Relaxed structures: VN on In2AsP(001)

The contact is strained to fit the semiconductor's face, in one or more orientations, and the learned potential PET-MAD chose the terminations. DFT then relaxed each cell, with the semiconductor's middle held.

A periodic cell with two interfaces (As21In36N62P20V63), relaxed in r2SCAN:
202
Lattice="8.4947 0 0 0 8.4958 0 0.5383 -1.9256 44.6223" pbc="T T T"
As 2.124 0 1.5
As 6.371 0 1.5
As 2.124 4.248 1.5
As 6.371 4.248 1.5
In 2.124 2.124 3.048
In 6.371 2.124 3.048
In 2.124 6.372 3.048
In 6.371 6.372 3.048
P 4.247 2.124 4.501
P 8.495 2.124 4.501
P 4.247 6.372 4.501
P 8.495 6.372 4.501
In 4.247 0 5.954
In 8.495 0 5.954
In 4.247 4.248 5.954
In 8.495 4.248 5.954
As 2.124 0 7.501
As 6.371 0 7.501
As 2.124 4.248 7.501
As 6.371 4.248 7.501
In 2.07 6.371 8.978
In 6.425 6.371 8.98
In 2.082 2.124 9.142
In 6.413 2.124 9.143
P 4.247 6.368 10.233
P 8.496 6.369 10.436
P 4.246 2.116 10.625
P 8.496 2.116 10.794
In 4.247 -0.173 11.849
In 4.248 4.407 11.844
In 8.495 -0.184 12.122
In 8.494 4.42 12.118
As 2.262 5.125 13.447
As 6.233 5.126 13.444
As 6.234 7.601 13.445
As 2.262 7.599 13.451
N 4.253 0.708 15.8
N 4.248 3.537 15.803
N 1.397 0.757 15.879
N 7.102 0.762 15.874
N 1.4 3.493 15.876
N 7.1 3.489 15.877
V 2.773 4.879 16.049
N 4.249 6.371 15.987
V 2.777 -0.629 16.056
V 5.732 -0.639 16.05
V 2.876 2.117 16.126
V 5.618 2.123 16.115
V 8.499 2.133 16.129
V 5.732 4.887 16.055
N 1.398 6.371 16.095
N 7.112 6.373 16.075
V 8.497 -0.653 16.216
V 8.496 4.903 16.22
V 4.252 0.648 17.886
V 7.074 0.646 17.946
V 1.431 0.654 17.945
V 1.433 3.601 17.945
V 4.248 3.599 17.885
V 7.078 3.596 17.947
V 4.258 6.378 17.883
N 5.655 2.127 18.041
V 1.452 6.357 18.029
V 7.042 6.381 18.02
N 2.847 2.12 18.059
N 8.502 2.129 18.052
N 2.852 -0.729 18.19
N 5.644 -0.725 18.173
N 8.505 -0.737 18.207
N 2.864 4.982 18.192
N 5.644 4.975 18.175
N 8.498 4.984 18.212
N 1.413 0.733 20.127
N 4.252 0.713 20.118
N 7.085 0.748 20.107
N 1.428 3.532 20.111
N 4.254 3.521 20.127
N 7.076 3.503 20.121
N 7.082 6.371 20.235
V 2.818 -0.68 20.349
N 1.415 6.368 20.335
V 5.693 -0.666 20.396
V 8.479 -0.661 20.385
V 2.842 2.124 20.353
V 5.647 2.11 20.365
V 8.514 2.147 20.372
V 2.856 4.942 20.369
V 5.682 4.915 20.366
V 8.469 4.913 20.404
N 4.259 6.377 20.351
V 1.407 3.525 22.148
V 1.42 0.731 22.18
V 4.279 0.719 22.167
V 7.069 0.653 22.169
V 4.235 3.498 22.184
V 7.121 3.562 22.194
V 7.081 6.382 22.299
N 2.841 -0.685 22.371
N 5.646 -0.715 22.438
N 8.525 -0.711 22.403
N 2.834 2.114 22.393
N 5.691 2.13 22.378
N 8.484 2.114 22.382
N 2.834 4.922 22.384
N 5.656 4.937 22.368
N 8.517 4.965 22.435
V 1.445 6.369 22.538
V 4.239 6.357 22.483
V 2.817 -0.8 24.345
N 7.1 0.747 24.317
N 1.432 0.7 24.424
N 4.222 0.709 24.417
N 1.438 3.532 24.375
N 4.247 3.541 24.436
N 7.068 3.543 24.413
V 2.834 5.025 24.358
V 5.635 5.005 24.361
N 7.067 6.367 24.421
V 8.459 -0.709 24.47
V 8.502 4.929 24.524
V 5.697 -0.628 24.585
V 2.83 2.147 24.611
V 5.662 2.1 24.606
V 8.525 2.147 24.599
N 1.391 6.367 24.603
N 4.261 6.392 24.562
V 7.035 0.628 26.377
V 1.349 3.586 26.378
V 4.275 0.629 26.513
N 5.677 4.977 26.523
N 5.658 -0.785 26.588
N 8.458 -0.751 26.553
N 2.838 -0.737 26.57
V 1.365 0.638 26.563
N 2.806 2.144 26.56
N 5.67 2.111 26.551
N 8.479 2.121 26.564
V 4.276 3.587 26.621
V 7.078 3.591 26.603
N 2.789 4.948 26.629
N 8.506 4.98 26.616
V 4.262 6.32 26.817
V 1.396 6.401 26.85
V 7.086 6.337 26.854
V 2.929 2.075 28.445
V 5.649 2.167 28.422
V 2.75 -0.774 28.527
N 7.065 0.715 28.46
V 8.477 2.053 28.48
N 1.441 0.703 28.617
N 4.215 0.698 28.637
N 7.065 3.509 28.629
V 2.82 5.049 28.612
V 8.524 -0.713 28.651
V 5.607 -0.647 28.673
N 4.191 3.532 28.658
V 5.549 4.937 28.679
V 8.44 4.958 28.766
N 7.036 6.371 28.817
N 1.379 6.348 28.947
N 4.206 6.398 28.902
P 1.513 3.371 29.87
P 5.879 0.069 31.126
P 8.114 0.061 31.144
P 5.602 4.583 31.181
As 7.955 4.617 31.285
In 0.451 2.295 32.34
In 5.029 2.314 32.394
In 4.981 6.613 32.617
In 8.83 6.666 32.736
As 2.713 2.293 33.832
As 2.676 6.593 33.964
As 6.983 2.303 34.164
As 6.861 6.581 34.414
In 2.667 0.235 35.579
In 2.668 4.407 35.551
In 6.908 4.373 35.733
In 6.903 0.269 35.755
P 0.538 0.198 37.121
P 4.786 0.198 37.121
P 0.538 4.446 37.121
P 4.786 4.446 37.121
In 0.538 2.322 38.574
In 4.786 2.322 38.574
In 0.538 6.57 38.574
In 4.786 6.57 38.574
As 2.662 2.322 40.122
As 6.909 2.322 40.122
As 2.662 6.57 40.122
As 6.909 6.57 40.122
In 2.662 0.198 41.67
In 6.909 0.198 41.67
In 2.662 4.446 41.67
In 6.909 4.446 41.67
P 0.538 0.198 43.122
P 4.786 0.198 43.122
P 0.538 4.446 43.122
P 4.786 4.446 43.122
In 0.538 2.322 44.575
In 4.786 2.322 44.575
In 0.538 6.57 44.575
In 4.786 6.57 44.575

A periodic cell with two interfaces (As10In18N24P10V28), relaxed in r2SCAN:
90
Lattice="4.2473 4.2479 0 -4.2473 4.2479 0 -1.1107 -3.1559 41.7071" pbc="T T T"
As -2.124 4.248 1.5
As 2.124 4.248 1.5
In -2.124 2.124 3.049
In 2.124 2.124 3.049
P 0 2.124 4.501
P 0 6.372 4.501
In 0 0 5.954
In 0 4.248 5.954
As -2.124 4.248 7.501
As 2.124 4.248 7.501
In -2.117 2.124 9.041
In 2.126 2.124 9.044
P 0.004 2.132 10.499
P 0.007 6.369 10.494
In -0.015 -0.002 11.915
In -0.012 4.255 11.933
As 2.133 4.236 13.646
As -2.143 4.268 13.641
N -0.048 2.146 14.974
N 0.028 6.324 15.012
V -0.01 -0.317 15.122
V 1.793 2.126 15.098
V -1.947 2.122 15.15
V -0.025 4.434 15.153
N -0.044 -0.086 17.009
V -0.068 1.931 17.017
N -2.134 2.087 17.013
N 1.99 2.094 17.012
V 2.095 4.202 17.015
V -2.159 4.262 17.006
N -0.053 4.258 17.018
V -0.258 6.326 17.015
V -0.163 0.122 19.05
V -2.017 2.006 18.992
N 0 2.158 19.017
N -2.168 4.229 19.005
N 2.073 4.205 18.997
V -0.123 4.38 19.009
N 0.004 6.416 18.989
V 2.223 1.986 19.094
N -0.008 -0.071 20.988
V -2.06 0.136 21.026
V -0.21 1.95 21.016
N 2.012 2.132 21.007
N -2.247 2.164 20.978
N 0.016 4.161 20.985
V -0.197 6.184 20.962
V -2.023 4.32 21.058
V -0.201 0.074 22.918
V -2.019 1.939 22.933
V 2.145 1.911 22.923
V -0.231 4.33 22.941
N -2.243 -0.093 22.984
N -4.322 2.119 22.973
N -0.019 2.129 23.024
N -2.264 4.13 23.035
V -2.063 0.037 24.964
N -0.023 -0.045 24.986
V -4.401 2.042 24.99
V -0.071 2.037 25.042
N -2.199 2.097 24.967
N 2.032 2.112 24.981
N -0.044 4.211 24.97
V -2.14 4.286 25
V -2.351 1.951 26.83
V 0.096 4.356 26.833
V -0.2 -0.203 26.876
V 2.188 2.254 26.875
N -2.194 -0.031 27.07
N -4.304 2.088 27.092
P -0.086 2.101 27.671
P -2.154 4.213 27.69
In -0.98 0.464 29.797
In 3.016 1.776 29.77
As -3.244 1.086 31.058
As 1.035 1.087 31.343
In -3.198 3.14 32.75
In 0.976 3.276 32.75
P -1.111 -1.032 34.206
P -1.111 3.216 34.206
In -1.111 1.092 35.659
In -1.111 5.34 35.659
As -3.234 1.092 37.206
As 1.013 1.092 37.206
In -3.234 3.216 38.755
In 1.013 3.216 38.755
P -1.111 -1.032 40.207
P -1.111 3.216 40.207
In -1.111 1.092 41.66
In -1.111 5.34 41.66
